Relaxed crystal structures

V2Os (I4/mmm), relaxed in r2SCAN:
{"group": "I4/mmm", "cell": {"a": 2.975, "c": 9.035}, "sites": [["Os", "2a", 0, 0, 0], ["V", "4e", 0, 0, 0.3311]]}

VMo2Re (Fm-3m), relaxed in r2SCAN:
{"group": "Fm-3m", "cell": {"a": 6.186}, "sites": [["Mo", "8c", 0.25, 0.25, 0.25], ["V", "4a", 0, 0, 0], ["Re", "4b", 0.5, 0.5, 0.5]]}

V2Mo2Os (R-3m), relaxed in r2SCAN:
{"group": "R-3m", "cell": {"a": 4.292, "c": 13.385}, "sites": [["Os", "3a", 0, 0, 0], ["V", "6c", 0, 0, 0.4006], ["Mo", "6c", 0, 0, 0.2019]]}

VMo2Re (F-43m), relaxed in r2SCAN:
{"group": "F-43m", "cell": {"a": 6.18}, "sites": [["V", "4a", 0, 0, 0], ["Re", "4c", 0.25, 0.25, 0.25], ["Mo", "4b", 0.5, 0.5, 0.5], ["Mo", "4d", 0.75, 0.75, 0.75]]}

TaVOs (I4mm), relaxed in r2SCAN:
{"group": "I4mm", "cell": {"a": 3.092, "c": 9.413}, "sites": [["Os", "2a", 0, 0, 0], ["V", "2a", 0, 0, 0.341], ["Ta", "2a", 0, 0, 0.6729]]}

V3ReOs (R3m), relaxed in r2SCAN:
{"group": "R3m", "cell": {"a": 4.225, "c": 13.139}, "sites": [["Os", "3a", 0, 0, 0], ["V", "3a", 0, 0, 0.2004], ["V", "3a", 0, 0, 0.4007], ["V", "3a", 0, 0, 0.5979], ["Re", "3a", 0, 0, 0.7987]]}

V2Os (P-3m1), relaxed in r2SCAN:
{"group": "P-3m1", "cell": {"a": 4.228, "c": 5.171}, "sites": [["V", "1a", 0, 0, 0], ["V", "1b", 0, 0, 0.5], ["Os", "2d", "1/3", "2/3", 0.1682], ["V", "2d", "1/3", "2/3", 0.6606]]}

NbVRe2 (Fm-3m), relaxed in PBE:
{"group": "Fm-3m", "cell": {"a": 6.247}, "sites": [["Re", "8c", 0.25, 0.25, 0.25], ["V", "4a", 0, 0, 0], ["Nb", "4b", 0.5, 0.5, 0.5]]}
